Relaxed point defects in Sr3Ti2O7 (I4/mmm)

Each is one defect in a periodic cell, named by the atoms that it adds and removes. Nearby atoms may have rearranged, and its site needn't be the most stable one. Unless it was free, the lattice is the bulk crystal's, which may come from another functional.

Y in place of one Ti atom (O63Sr27Ti17Y, charge +1), loosely relaxed in r2SCAN:
108
Lattice="11.7077 0 0 0 11.7077 0 5.8539 5.8539 10.171" pbc="T T T"
O 9.781 1.926 0.019
O 1.947 1.963 0.03
O 5.853 1.953 0.03
O 1.947 9.743 0.03
O 5.853 9.754 0.029
O 9.781 9.781 0.02
Sr 7.821 11.707 0.046
Sr 11.715 11.707 0.041
Sr 3.886 3.806 0.082
Sr 7.853 3.792 0.071
O 5.773 5.853 0.138
Sr 3.887 7.902 0.081
Sr 7.853 7.914 0.069
Sr 3.898 11.707 0.051
O 11.716 5.854 1.743
O 9.764 3.905 1.893
Ti 1.998 5.852 1.92
Ti 9.752 5.852 1.897
O 9.762 7.801 1.893
Ti 1.946 1.942 2.035
O 11.71 1.931 2.001
O 3.899 1.952 1.997
Ti 5.862 1.952 2.041
O 7.814 1.95 1.957
Ti 9.767 1.956 2.027
O 1.955 3.895 1.954
O 5.86 3.895 2.003
O 7.798 5.854 2.022
O 1.956 7.811 1.956
O 5.861 7.812 2.002
Ti 9.767 9.749 2.027
Ti 1.946 9.762 2.034
O 3.899 9.754 1.996
Ti 5.862 9.754 2.039
O 7.813 9.756 1.957
O 11.71 9.774 2.001
O 1.945 11.707 1.978
O 5.859 11.707 2.006
O 9.769 11.707 2.044
O 3.906 5.853 2.092
Ti 5.866 5.852 2.052
Sr 11.716 3.981 3.726
Sr 11.711 7.723 3.727
Sr 3.915 3.932 3.779
Sr 7.812 3.936 3.769
Sr 3.918 7.773 3.779
Sr 7.814 7.769 3.771
Sr 3.921 11.706 3.802
Sr 7.799 11.708 3.808
Sr 11.672 11.705 3.777
O 9.824 5.851 3.875
O 13.579 5.853 3.899
O 9.738 9.655 3.932
O 9.738 13.761 3.931
O 5.866 5.853 4.007
O 5.875 9.732 3.95
O 13.635 9.782 3.977
O 13.635 13.631 3.978
O 5.874 13.683 3.952
O 10.711 11.706 6.147
O 3.894 3.927 6.248
O 11.719 4.014 6.213
O 11.724 7.692 6.214
O 3.891 7.777 6.248
O 4.296 11.709 6.223
O 7.455 11.706 6.229
O 7.821 3.97 6.256
O 7.818 7.737 6.257
Sr 13.647 5.85 6.417
Sr 5.874 5.854 6.445
Sr 9.789 5.857 6.415
Sr 9.716 9.442 6.367
Sr 13.723 9.505 6.404
Sr 5.85 9.707 6.407
Sr 5.854 13.708 6.408
Sr 13.723 13.914 6.405
Sr 9.715 13.966 6.369
O 9.814 11.704 7.368
O 13.787 11.707 7.572
O 11.72 9.602 8.102
Ti 7.696 11.708 8.094
Ti 15.595 11.708 8.088
O 11.718 13.81 8.103
O 15.709 5.853 8.24
Ti 7.802 7.781 8.236
Ti 15.633 7.781 8.229
O 5.875 7.856 8.24
O 7.915 9.768 8.204
O 15.605 9.751 8.218
Y 11.797 11.707 8.24
O 7.915 13.644 8.204
O 15.606 13.661 8.218
O 5.875 15.556 8.239
Ti 7.802 15.637 8.236
Ti 15.633 15.635 8.229
Ti 11.714 15.667 8.249
O 7.739 5.853 8.286
O 11.753 5.852 8.269
O 9.755 7.704 8.265
Ti 11.712 7.745 8.25
O 13.694 7.739 8.268
O 9.755 15.71 8.263
O 13.694 15.673 8.269
O 5.898 11.706 8.451
O 8.144 11.708 10.112
O 15.355 11.706 10.101
Sr 5.857 9.72 10.168
Sr 5.856 13.695 10.167

V in place of one Ti atom (O63Sr27Ti17V, charge -1, atomic moments summing to 1.8 μB), loosely relaxed in r2SCAN:
108
Lattice="11.7077 0 0 0 11.7077 0 5.8539 5.8539 10.171" pbc="T T T"
O 1.949 1.952 0.005
O 9.755 1.953 0.005
O 1.938 5.854 0.015
O 5.852 5.851 0.012
O 9.766 5.853 0.015
O 1.95 9.755 0.005
O 5.853 9.754 -0.001
O 9.755 9.755 0.005
O 5.85 7.803 1.949
Ti 1.948 1.949 1.98
Ti 5.85 1.948 1.985
Ti 9.753 1.949 1.98
O 11.704 1.946 1.961
O 3.9 1.95 1.957
O 7.8 1.95 1.958
O 1.946 3.9 1.964
O 5.85 3.9 1.95
O 9.753 3.899 1.964
Ti 1.947 5.849 1.984
Ti 5.85 5.85 1.97
Ti 9.753 5.849 1.984
O 3.894 5.851 1.964
O 7.806 5.852 1.964
O 11.704 5.852 1.978
O 1.947 7.804 1.965
O 9.752 7.804 1.964
Ti 1.948 9.75 1.979
O 3.901 9.753 1.958
Ti 5.851 9.751 1.984
O 7.8 9.752 1.957
Ti 9.753 9.75 1.979
O 11.704 9.756 1.959
O 1.95 11.706 1.957
O 5.85 11.705 1.955
O 9.75 11.706 1.957
Sr 3.903 11.706 3.747
Sr 7.798 11.705 3.746
Sr 3.896 3.908 3.753
Sr 7.805 3.91 3.753
Sr 11.704 3.897 3.75
Sr 3.9 7.792 3.753
Sr 7.8 7.791 3.752
Sr 11.705 7.807 3.75
Sr 11.705 11.702 3.753
O 5.85 5.85 3.945
O 5.851 9.748 3.941
O 9.746 9.759 3.946
O 13.664 9.76 3.946
O 5.852 13.665 3.941
O 9.748 13.651 3.946
O 13.661 13.652 3.946
O 9.764 5.854 3.958
O 13.646 5.853 3.957
O 3.907 3.909 6.224
O 7.8 3.908 6.224
O 11.708 3.888 6.226
O 3.904 7.8 6.224
O 7.803 7.801 6.224
O 11.705 7.816 6.225
O 3.919 11.708 6.21
O 7.787 11.708 6.21
O 11.707 11.709 6.213
Sr 5.855 5.858 6.415
Sr 9.752 5.852 6.426
Sr 13.661 5.854 6.425
Sr 5.853 9.776 6.424
Sr 9.773 9.781 6.425
Sr 13.64 9.781 6.425
Sr 5.854 13.639 6.424
Sr 9.771 13.636 6.425
Sr 13.645 13.637 6.426
O 7.804 5.855 8.218
O 11.708 5.855 8.205
O 15.612 5.855 8.218
O 5.854 7.794 8.215
Ti 7.807 7.811 8.174
O 9.753 7.803 8.213
Ti 11.707 7.824 8.182
O 13.663 7.804 8.213
Ti 15.609 7.812 8.174
O 7.794 9.749 8.213
O 15.622 9.749 8.212
O 11.707 9.759 8.227
O 5.855 11.708 8.219
Ti 7.824 11.709 8.181
O 9.718 11.707 8.212
V 11.708 11.706 8.2
O 13.699 11.708 8.213
Ti 15.593 11.711 8.182
O 7.795 13.668 8.212
O 11.708 13.656 8.226
O 15.623 13.668 8.213
O 5.854 15.623 8.214
Ti 7.808 15.609 8.174
O 9.753 15.614 8.214
Ti 11.709 15.595 8.182
O 13.663 15.614 8.214
Ti 15.61 15.609 8.174
Sr 5.852 5.853 10.157
Sr 9.754 5.852 10.158
Sr 13.659 5.854 10.158
O 11.706 7.806 10.17
Sr 5.851 9.765 10.157
Sr 9.752 9.764 10.158
Sr 13.659 9.765 10.157
Sr 5.853 13.648 10.156
Sr 9.755 13.647 10.156
Sr 13.658 13.648 10.156

V in place of one Ti atom (O63Sr27Ti17V, atomic moments summing to 0.9 μB), loosely relaxed in r2SCAN:
108
Lattice="11.7077 0 0 0 11.7077 0 5.8539 5.8539 10.171" pbc="T T T"
O 1.947 1.949 0.001
O 9.755 1.949 0.001
O 1.948 9.756 0.002
O 9.755 9.756 0.001
O 5.849 3.914 1.926
O 3.911 5.852 1.926
O 7.789 5.852 1.926
O 5.85 7.793 1.926
Ti 1.946 1.944 1.973
O 3.899 1.949 1.955
Ti 5.85 1.943 1.978
O 7.801 1.95 1.955
Ti 9.755 1.943 1.973
O 11.704 1.947 1.955
O 1.948 3.901 1.954
O 9.752 3.9 1.955
Ti 1.946 5.848 1.977
Ti 5.851 5.849 2.03
Ti 9.754 5.848 1.977
O 11.704 5.85 1.957
O 1.947 7.802 1.955
O 9.751 7.802 1.955
Ti 1.945 9.753 1.972
O 3.899 9.754 1.955
Ti 5.85 9.751 1.976
O 7.801 9.753 1.955
Ti 9.755 9.753 1.972
O 11.704 9.755 1.956
O 1.946 11.705 1.956
O 5.848 11.707 1.957
O 9.753 11.705 1.955
Sr 3.881 3.883 3.749
Sr 7.82 3.883 3.747
Sr 11.706 3.893 3.746
Sr 3.884 7.818 3.748
Sr 7.816 7.817 3.747
Sr 11.705 7.808 3.744
Sr 3.894 11.704 3.747
Sr 7.808 11.704 3.744
Sr 11.704 11.704 3.754
O 5.85 5.851 3.926
O 9.735 5.853 3.931
O 13.675 5.853 3.931
O 5.851 9.738 3.931
O 9.756 9.758 3.942
O 13.652 9.759 3.942
O 5.851 13.681 3.931
O 9.758 13.653 3.942
O 13.652 13.653 3.942
O 3.905 3.906 6.226
O 7.799 3.905 6.225
O 11.707 3.908 6.223
O 3.905 7.801 6.225
O 7.799 7.8 6.225
O 11.706 7.807 6.223
O 3.901 11.708 6.224
O 7.803 11.708 6.223
O 11.705 11.711 6.296
Sr 5.853 5.855 6.427
Sr 9.759 5.851 6.419
Sr 13.655 5.852 6.417
Sr 5.852 9.761 6.418
Sr 9.759 9.757 6.432
Sr 13.653 9.759 6.43
Sr 5.853 13.653 6.418
Sr 9.763 13.652 6.431
Sr 13.652 13.652 6.429
O 7.8 5.854 8.214
O 11.709 5.858 8.212
O 15.615 5.854 8.214
O 5.853 7.8 8.214
Ti 7.805 7.806 8.175
O 9.751 7.799 8.213
Ti 11.706 7.808 8.179
O 13.664 7.799 8.212
Ti 15.61 7.807 8.175
O 11.707 9.75 8.205
O 7.795 9.751 8.213
O 15.62 9.751 8.212
O 5.853 11.71 8.212
Ti 7.814 11.706 8.179
O 9.746 11.705 8.206
V 11.707 11.701 8.218
O 13.668 11.706 8.206
Ti 15.601 11.708 8.179
O 7.799 13.664 8.212
O 11.708 13.671 8.207
O 15.615 13.664 8.213
O 5.854 15.614 8.213
Ti 7.807 15.61 8.175
O 9.751 15.62 8.213
Ti 11.709 15.594 8.178
O 13.663 15.62 8.213
Ti 15.61 15.611 8.175
O 11.706 11.711 10.072
Sr 9.757 5.849 10.155
Sr 13.654 5.85 10.157
Sr 5.851 5.851 10.158
O 11.706 7.808 10.169
Sr 9.752 9.75 10.156
Sr 5.852 9.757 10.156
Sr 13.658 9.75 10.157
O 7.803 11.707 10.169
O 15.608 11.707 10.169
Sr 5.852 13.653 10.156
Sr 9.753 13.656 10.156
Sr 13.658 13.656 10.157
O 11.706 15.613 10.17

V in place of one Ti atom (O140Sr60Ti39V, charge +1), relaxed in r2SCAN:
240
Lattice="-9.7564 -5.8539 -10.171 -9.7564 5.8539 10.171 0 15.6103 0" pbc="T T T"
Sr -9.756 -1.953 -10.169
Sr -9.756 1.949 -10.169
O -9.756 -3.91 -8.217
O -9.756 -0.004 -8.217
O -9.756 3.898 -8.22
O -9.756 7.801 -8.215
Sr -9.757 -1.962 -6.418
Sr -9.756 1.947 -6.42
Sr -9.757 5.855 -6.418
Sr -9.757 9.754 -6.411
O -11.706 -0.001 -6.231
O -7.806 -0.001 -6.231
O -11.712 3.901 -6.234
O -7.8 3.901 -6.234
O -11.7 7.808 -6.228
O -7.812 7.808 -6.228
O -11.701 11.698 -6.228
O -7.812 11.698 -6.228
O -13.657 -1.951 -3.939
O -9.756 -1.973 -3.935
O -5.855 -1.951 -3.939
O -13.656 1.955 -3.941
O -9.757 1.954 -3.938
O -5.857 1.955 -3.941
O -13.656 5.857 -3.94
O -9.757 5.891 -3.932
O -5.857 5.857 -3.94
O -13.626 9.756 -3.933
O -9.756 9.762 -3.871
O -5.887 9.756 -3.933
Sr -15.609 0.003 -3.752
Sr -11.712 -0.004 -3.753
Sr -7.801 -0.004 -3.753
Sr -3.903 0.003 -3.752
Sr -15.611 3.907 -3.753
Sr -11.716 3.901 -3.754
Sr -7.796 3.901 -3.754
Sr -3.902 3.907 -3.753
Sr -15.609 7.804 -3.752
Sr -3.904 7.804 -3.752
Sr -15.609 11.717 -3.753
Sr -3.904 11.717 -3.753
Sr -11.704 7.809 -3.744
Sr -7.808 7.809 -3.744
Sr -11.699 11.698 -3.742
Sr -7.814 11.698 -3.742
O -17.557 0.003 -1.957
O -13.651 0.001 -1.956
O -9.757 -0.009 -1.96
O -5.862 0.001 -1.956
O -1.955 0.003 -1.956
Ti -9.756 1.938 -1.986
Ti -17.561 1.958 -1.984
O -15.607 1.958 -1.958
Ti -13.659 1.956 -1.985
O -11.703 1.955 -1.957
O -7.81 1.955 -1.957
Ti -5.854 1.956 -1.986
O -3.906 1.958 -1.958
Ti -1.952 1.958 -1.984
O -17.558 3.909 -1.956
O -13.648 3.909 -1.956
O -9.756 3.918 -1.961
O -5.865 3.909 -1.956
O -1.955 3.909 -1.956
Ti -9.756 5.824 -1.979
Ti -17.561 5.862 -1.983
O -15.604 5.866 -1.957
Ti -13.659 5.859 -1.985
O -11.698 5.877 -1.955
O -7.815 5.877 -1.955
Ti -5.854 5.859 -1.985
O -3.908 5.866 -1.957
Ti -1.951 5.862 -1.983
O -17.557 7.812 -1.955
O -13.638 7.815 -1.954
O -5.874 7.815 -1.954
O -1.956 7.812 -1.955
O -9.756 7.878 -1.956
Ti -17.567 9.764 -1.986
O -15.593 9.761 -1.961
Ti -13.675 9.762 -1.98
O -11.641 9.762 -1.955
O -7.871 9.762 -1.955
Ti -5.839 9.762 -1.98
O -3.92 9.762 -1.961
Ti -1.946 9.764 -1.986
O -17.558 11.709 -1.958
O -13.638 11.704 -1.955
O -9.756 11.659 -1.956
O -5.874 11.704 -1.955
O -1.955 11.709 -1.958
O -11.702 13.65 -1.954
O -7.811 13.65 -1.954
Ti -17.562 13.666 -1.986
O -15.606 13.656 -1.957
Ti -13.658 13.664 -1.985
Ti -9.756 13.654 -1.982
Ti -5.854 13.663 -1.985
O -3.907 13.656 -1.957
Ti -1.951 13.666 -1.986
V -9.757 9.736 -1.937
O -9.756 9.763 -0.086
Sr -15.612 0.001 0.001
Sr -3.901 0 0.001
Sr 0 0.001 0.001
O -17.56 1.951 -0.001
O -13.658 1.952 -0.001
O -9.756 1.952 -0.006
O -5.854 1.952 -0.001
O -1.953 1.952 -0.001
Sr -15.612 3.901 0.002
Sr -11.715 3.895 0.004
Sr -7.797 3.895 0.004
Sr -3.901 3.901 0.002
O -17.559 5.855 -0.001
O -13.657 5.854 -0.002
O -9.756 5.883 -0.013
O -5.856 5.854 -0.002
O -1.954 5.855 -0.001
Sr -15.614 7.8 0.004
Sr -11.72 7.793 0.01
Sr -7.793 7.793 0.01
Sr -3.899 7.8 0.004
O -17.555 9.758 -0.005
O -13.633 9.756 -0.009
O -5.879 9.757 -0.009
O -1.957 9.758 -0.004
Sr -15.614 11.714 0.002
Sr -11.714 11.712 0.004
Sr -7.799 11.711 0.003
Sr -3.899 11.714 0.002
Sr 0 11.712 0.001
O -9.756 13.641 -0.007
O -17.56 13.658 -0.001
O -13.659 13.658 -0.001
O -5.853 13.658 0
O -1.953 13.658 -0.001
Sr -11.713 15.608 0.002
Sr -7.8 15.608 0.002
O -9.756 3.905 1.943
O -9.756 7.817 1.934
O -15.603 9.752 1.948
O -11.693 9.754 1.937
O -7.819 9.754 1.937
O -3.909 9.752 1.948
O -9.756 11.693 1.936
O -9.756 15.604 1.948
Ti -17.564 1.943 1.986
O -15.611 1.945 1.959
Ti -13.662 1.943 1.985
O -11.707 1.946 1.952
Ti -9.756 1.945 1.981
O -7.806 1.946 1.952
Ti -5.851 1.943 1.985
O -3.902 1.945 1.959
Ti -1.949 1.943 1.986
O -17.562 3.898 1.957
O -13.658 3.898 1.955
O -5.855 3.898 1.955
O -1.951 3.898 1.957
Ti -17.563 5.846 1.986
O -15.609 5.849 1.956
Ti -13.662 5.845 1.983
O -11.706 5.85 1.951
Ti -9.756 5.848 1.984
O -7.807 5.85 1.951
Ti -5.851 5.845 1.983
O -3.904 5.849 1.956
Ti -1.95 5.846 1.986
O -17.56 7.802 1.953
O -13.657 7.803 1.951
O -5.856 7.803 1.951
O -1.953 7.802 1.953
Ti -17.563 9.751 1.983
Ti -13.66 9.751 1.985
Ti -9.756 9.754 2.043
Ti -5.853 9.751 1.985
Ti -1.95 9.751 1.983
O -17.561 11.705 1.956
O -13.658 11.703 1.952
O -5.855 11.703 1.952
O -1.952 11.705 1.956
Ti -17.564 13.655 1.985
O -15.611 13.654 1.958
Ti -13.662 13.655 1.983
O -11.707 13.654 1.952
Ti -9.756 13.654 1.983
O -7.806 13.654 1.953
Ti -5.851 13.655 1.982
O -3.902 13.654 1.958
Ti -1.949 13.655 1.985
O -17.564 15.606 1.955
O -13.658 15.606 1.954
O -5.854 15.606 1.954
O -1.949 15.606 1.955
Sr -11.71 3.897 3.748
Sr -7.803 3.897 3.748
Sr -15.612 7.799 3.749
Sr -3.901 7.799 3.749
Sr -15.613 11.707 3.75
Sr -3.899 11.707 3.75
Sr -11.711 15.608 3.749
Sr -7.801 15.608 3.749
Sr -15.613 3.896 3.752
Sr -3.899 3.896 3.752
Sr -11.724 7.787 3.75
Sr -7.789 7.787 3.75
Sr -11.723 11.721 3.75
Sr -7.79 11.721 3.75
Sr -15.616 15.606 3.753
Sr -3.896 15.606 3.753
O -13.654 5.855 3.939
O -9.756 5.871 3.932
O -5.858 5.855 3.939
O -13.642 9.755 3.934
O -9.756 9.756 3.937
O -5.87 9.756 3.934
O -9.756 13.643 3.934
O -13.655 13.655 3.94
O -5.857 13.655 3.94
O -13.657 17.559 3.94
O -9.756 17.562 3.934
O -5.856 17.559 3.94
O -11.709 3.904 6.229
O -7.804 3.904 6.229
O -11.707 7.809 6.23
O -7.806 7.809 6.23
O -11.709 11.712 6.23
O -7.804 11.712 6.23
O -11.714 15.612 6.232
O -7.798 15.612 6.232
Sr -9.756 5.86 6.418
Sr -9.756 9.761 6.43
Sr -9.756 13.659 6.416
Sr -9.756 17.57 6.416
O -9.756 7.811 8.215
O -9.756 11.717 8.215
O -9.756 15.615 8.211
O -9.756 19.516 8.214
